Relaxed structures from a DFT study of Al on Ir's site in Ir (Fm-3m)

They can include metastable forms and reference structures, such as a clean host or a free molecule. Learned potentials proposed many of the starting structures, and made any amorphous part.

A periodic cell (AlIr107), relaxed in PBEsol:
108
Lattice="0 0 11.4899 11.4899 0 0 0 11.4899 0" pbc="T T T"
Ir 1.913 0.004 1.911
Ir 5.749 0.003 1.905
Ir 9.567 0.004 1.906
Ir 3.83 1.919 1.912
Ir 7.657 1.912 1.905
Ir 11.486 1.919 1.912
Ir 1.913 3.834 1.914
Ir 5.742 3.831 1.912
Ir 9.573 3.831 1.912
Ir 3.827 5.748 1.914
Ir 7.657 5.748 1.911
Ir 11.488 5.749 1.914
Ir 1.913 7.662 1.914
Ir 5.742 7.665 1.912
Ir 9.573 7.665 1.911
Ir 3.83 9.577 1.912
Ir 7.657 9.584 1.906
Ir 11.485 9.578 1.912
Ir 0.006 0.003 3.835
Ir 3.819 0.003 3.835
Ir 7.657 0.004 3.818
Ir 1.912 1.921 3.827
Ir 5.742 1.919 3.824
Ir 9.573 1.919 3.824
Ir 3.828 3.833 3.825
Ir 7.658 3.842 3.835
Ir 11.487 3.833 3.825
Ir 1.912 5.748 3.827
Ir 5.74 5.748 3.827
Ir 9.576 5.749 3.827
Ir 3.828 7.664 3.826
Ir 7.658 7.655 3.835
Ir 11.487 7.664 3.825
Ir 1.912 9.576 3.827
Ir 5.742 9.577 3.824
Ir 9.573 9.578 3.824
Ir 1.913 0.003 5.741
Ir 5.742 0.003 5.741
Ir 9.572 0.004 5.741
Ir 3.827 1.921 5.741
Ir 7.657 1.918 5.741
Ir 11.488 1.921 5.742
Ir 1.913 3.834 5.741
Ir 5.74 3.834 5.741
Ir 9.575 3.834 5.741
Ir 3.828 5.748 5.741
Ir 7.658 5.748 5.741
Ir 11.487 5.748 5.741
Ir 1.912 7.663 5.741
Ir 5.739 7.663 5.742
Ir 9.575 7.663 5.742
Ir 3.827 9.575 5.741
Ir 7.657 9.579 5.741
Ir 11.488 9.575 5.742
Ir 0.007 0.004 7.647
Ir 3.819 0.003 7.648
Ir 7.657 3.842 7.647
Ir 7.657 7.654 7.647
Ir 7.657 0.003 7.665
Ir 1.913 1.921 7.656
Ir 5.743 1.919 7.659
Ir 9.573 1.919 7.659
Ir 3.828 3.832 7.657
Ir 11.487 3.833 7.657
Ir 1.913 5.748 7.656
Ir 5.74 5.748 7.656
Ir 9.576 5.748 7.656
Ir 3.828 7.664 7.657
Ir 11.488 7.664 7.657
Ir 1.913 9.576 7.656
Ir 5.742 9.578 7.659
Ir 9.573 9.578 7.658
Ir 1.913 0.003 9.572
Ir 5.748 0.003 9.577
Ir 9.569 0.004 9.576
Ir 3.83 1.919 9.571
Ir 7.658 1.913 9.577
Ir 11.486 1.919 9.571
Ir 1.913 3.834 9.568
Ir 5.742 3.831 9.57
Ir 9.573 3.831 9.571
Ir 3.827 5.748 9.568
Ir 7.658 5.748 9.572
Ir 11.488 5.748 9.568
Ir 1.913 7.663 9.569
Ir 5.742 7.665 9.57
Ir 9.573 7.666 9.571
Ir 3.83 9.577 9.57
Ir 7.658 9.583 9.576
Ir 11.485 9.578 9.571
Ir 3.837 0.003 11.486
Al 7.661 0.002 11.483
Ir 11.479 0.003 11.486
Ir 1.913 1.918 11.486
Ir 5.749 1.912 11.486
Ir 9.568 1.914 11.486
Ir 0.007 3.842 11.486
Ir 3.819 3.842 11.486
Ir 7.658 3.825 11.486
Ir 1.913 5.748 11.486
Ir 5.742 5.748 11.486
Ir 9.573 5.748 11.487
Ir 0.007 7.654 11.486
Ir 3.819 7.655 11.486
Ir 7.657 7.672 11.486
Ir 1.913 9.579 11.486
Ir 5.749 9.583 11.486
Ir 9.568 9.583 11.487
